Relaxed structures: PdRh2Se4

The amount of Ru in PdRh2Se4 was varied, by putting it in place of one Rh atom in cells of 28 and 14 atoms. In each cell the atoms and the lattice relaxed.

PdRh2Se4 (Fd-3m), relaxed in PBEsol (our DFT code):
{"group": "Fd-3m", "origin": 2, "cell": {"a": 10.306}, "sites": [["Pd", "8a", 0.125, 0.125, 0.125], ["Rh", "16d", 0, 0, 0.5], ["Se", "32e", 0.0112, 0.0112, 0.7388]]}

PdRh2Se4 (Fd-3m), relaxed in WC (GPAW):
{"group": "Fd-3m", "origin": 2, "cell": {"a": 10.347}, "sites": [["Pd", "8a", 0.125, 0.125, 0.125], ["Rh", "16d", 0, 0, 0.5], ["Se", "32e", 0.0111, 0.0111, 0.7389]]}

PdRh2Se4 (Fd-3m), relaxed in r2SCAN+rVV10 (our DFT code):
{"group": "Fd-3m", "origin": 2, "cell": {"a": 10.354}, "sites": [["Pd", "8a", 0.125, 0.125, 0.125], ["Rh", "16d", 0, 0, 0.5], ["Se", "32e", 0.0111, 0.0111, 0.7389]]}

PdRh2Se4 (Fd-3m), relaxed in HSE06 (our DFT code):
{"group": "Fd-3m", "origin": 2, "cell": {"a": 10.356}, "sites": [["Pd", "8a", 0.125, 0.125, 0.125], ["Rh", "16d", 0, 0, 0.5], ["Se", "32e", 0.0122, 0.0122, 0.7378]]}

Ru substituting for Rh in PdRh2Se4 (Fd-3m), 12.5% Ru, relaxed in r2SCAN (our DFT code):
{"group": "P2/m", "cell": {"a": 7.352, "b": 7.364, "c": 10.376, "beta": 90.2}, "sites": [["Pd", "2m", 0.2491, 0, 0.8756], ["Pd", "2n", 0.2476, 0.5, 0.6252], ["Rh", "1b", 0, 0.5, 0], ["Rh", "1c", 0, 0, 0.5], ["Rh", "1e", 0.5, 0.5, 0], ["Rh", "4o", 0.2513, 0.2495, 0.2499], ["Ru", "1g", 0.5, 0, 0.5], ["Se", "2m", 0.0242, 0, 0.2608], ["Se", "2m", 0.4791, 0, 0.2612], ["Se", "2n", 0.0244, 0.5, 0.2386], ["Se", "2n", 0.4782, 0.5, 0.2393], ["Se", "4o", 0.2503, 0.2735, 0.0108], ["Se", "4o", 0.2513, 0.227, 0.4895]]}

Ru substituting for Rh in PdRh2Se4 (Fd-3m), 12.5% Ru, relaxed in PBEsol (our DFT code):
{"group": "P2/m", "cell": {"a": 7.278, "b": 7.299, "c": 10.29, "beta": 90.3}, "sites": [["Pd", "2m", 0.2488, 0, 0.876], ["Pd", "2n", 0.2462, 0.5, 0.6253], ["Rh", "1b", 0, 0.5, 0], ["Rh", "1c", 0, 0, 0.5], ["Rh", "1e", 0.5, 0.5, 0], ["Rh", "4o", 0.2521, 0.249, 0.2502], ["Ru", "1g", 0.5, 0, 0.5], ["Se", "2m", 0.024, 0, 0.2609], ["Se", "2m", 0.4806, 0, 0.2611], ["Se", "2n", 0.0249, 0.5, 0.2386], ["Se", "2n", 0.4792, 0.5, 0.2394], ["Se", "4o", 0.2503, 0.273, 0.011], ["Se", "4o", 0.2512, 0.2276, 0.4897]]}

Ru substituting for Rh in PdRh2Se4 (Fd-3m), 12.5% Ru, relaxed in r2SCAN+rVV10 (our DFT code):
{"group": "P2/m", "cell": {"a": 7.316, "b": 7.334, "c": 10.335, "beta": 90.26}, "sites": [["Pd", "2m", 0.2491, 0, 0.8758], ["Pd", "2n", 0.2469, 0.5, 0.6251], ["Rh", "1b", 0, 0.5, 0], ["Rh", "1c", 0, 0, 0.5], ["Rh", "1e", 0.5, 0.5, 0], ["Rh", "4o", 0.2516, 0.2495, 0.2499], ["Ru", "1g", 0.5, 0, 0.5], ["Se", "2m", 0.0237, 0, 0.2607], ["Se", "2m", 0.48, 0, 0.261], ["Se", "2n", 0.024, 0.5, 0.2388], ["Se", "2n", 0.4792, 0.5, 0.2395], ["Se", "4o", 0.2502, 0.2728, 0.0106], ["Se", "4o", 0.2514, 0.2276, 0.4897]]}

Ru substituting for Rh in PdRh2Se4 (Fd-3m), 12.5% Ru, relaxed in HSE06 (our DFT code):
{"group": "P2/m", "cell": {"a": 7.32, "b": 7.333, "c": 10.331, "beta": 90.15}, "sites": [["Pd", "2m", 0.2494, 0, 0.8752], ["Pd", "2n", 0.2478, 0.5, 0.6247], ["Rh", "1b", 0, 0.5, 0], ["Rh", "1c", 0, 0, 0.5], ["Rh", "1e", 0.5, 0.5, 0], ["Rh", "4o", 0.2514, 0.2499, 0.2497], ["Ru", "1g", 0.5, 0, 0.5], ["Se", "2m", 0.0261, 0, 0.2617], ["Se", "2m", 0.477, 0, 0.2617], ["Se", "2n", 0.0257, 0.5, 0.2379], ["Se", "2n", 0.4767, 0.5, 0.2384], ["Se", "4o", 0.2505, 0.275, 0.0112], ["Se", "4o", 0.2514, 0.2255, 0.4883]]}

Ru substituting for Rh in PdRh2Se4 (Fd-3m), 25% Ru, relaxed in r2SCAN (our DFT code):
{"group": "R-3m", "cell": {"a": 7.375, "c": 17.882}, "sites": [["Pd", "6c", 0, 0, 0.1239], ["Rh", "9e", 0, 0.5, 0], ["Ru", "3b", 0, 0, 0.5], ["Se", "6c", 0, 0, 0.2611], ["Se", "18h", 0.0306, 0.5153, 0.2533]]}

Ru substituting for Rh in PdRh2Se4 (Fd-3m), 25% Ru, relaxed in PBEsol (our DFT code):
{"group": "R-3m", "cell": {"a": 7.322, "c": 17.653}, "sites": [["Pd", "6c", 0, 0, 0.1232], ["Rh", "9e", 0, 0.5, 0], ["Ru", "3b", 0, 0, 0.5], ["Se", "6c", 0, 0, 0.2609], ["Se", "18h", 0.03, 0.515, 0.2533]]}

Ru substituting for Rh in PdRh2Se4 (Fd-3m), 25% Ru, relaxed in WC (GPAW):
{"group": "R-3m", "cell": {"a": 7.342, "c": 17.753}, "sites": [["Pd", "6c", 0, 0, 0.1235], ["Rh", "9e", 0, 0.5, 0], ["Ru", "3b", 0, 0, 0.5], ["Se", "6c", 0, 0, 0.2607], ["Se", "18h", 0.03, 0.515, 0.253]]}

Ru substituting for Rh in PdRh2Se4 (Fd-3m), 25% Ru, relaxed in r2SCAN+rVV10 (our DFT code):
{"group": "R-3m", "cell": {"a": 7.347, "c": 17.786}, "sites": [["Pd", "6c", 0, 0, 0.1236], ["Rh", "9e", 0, 0.5, 0], ["Ru", "3b", 0, 0, 0.5], ["Se", "6c", 0, 0, 0.2608], ["Se", "18h", 0.0298, 0.5149, 0.2532]]}

Ru substituting for Rh in PdRh2Se4 (Fd-3m), 25% Ru, relaxed in HSE06 (our DFT code):
{"group": "R-3m", "cell": {"a": 7.341, "c": 17.801}, "sites": [["Pd", "6c", 0, 0, 0.1238], ["Rh", "9e", 0, 0.5, 0], ["Ru", "3b", 0, 0, 0.5], ["Se", "6c", 0, 0, 0.2621], ["Se", "18h", 0.0324, 0.5162, 0.2535]]}
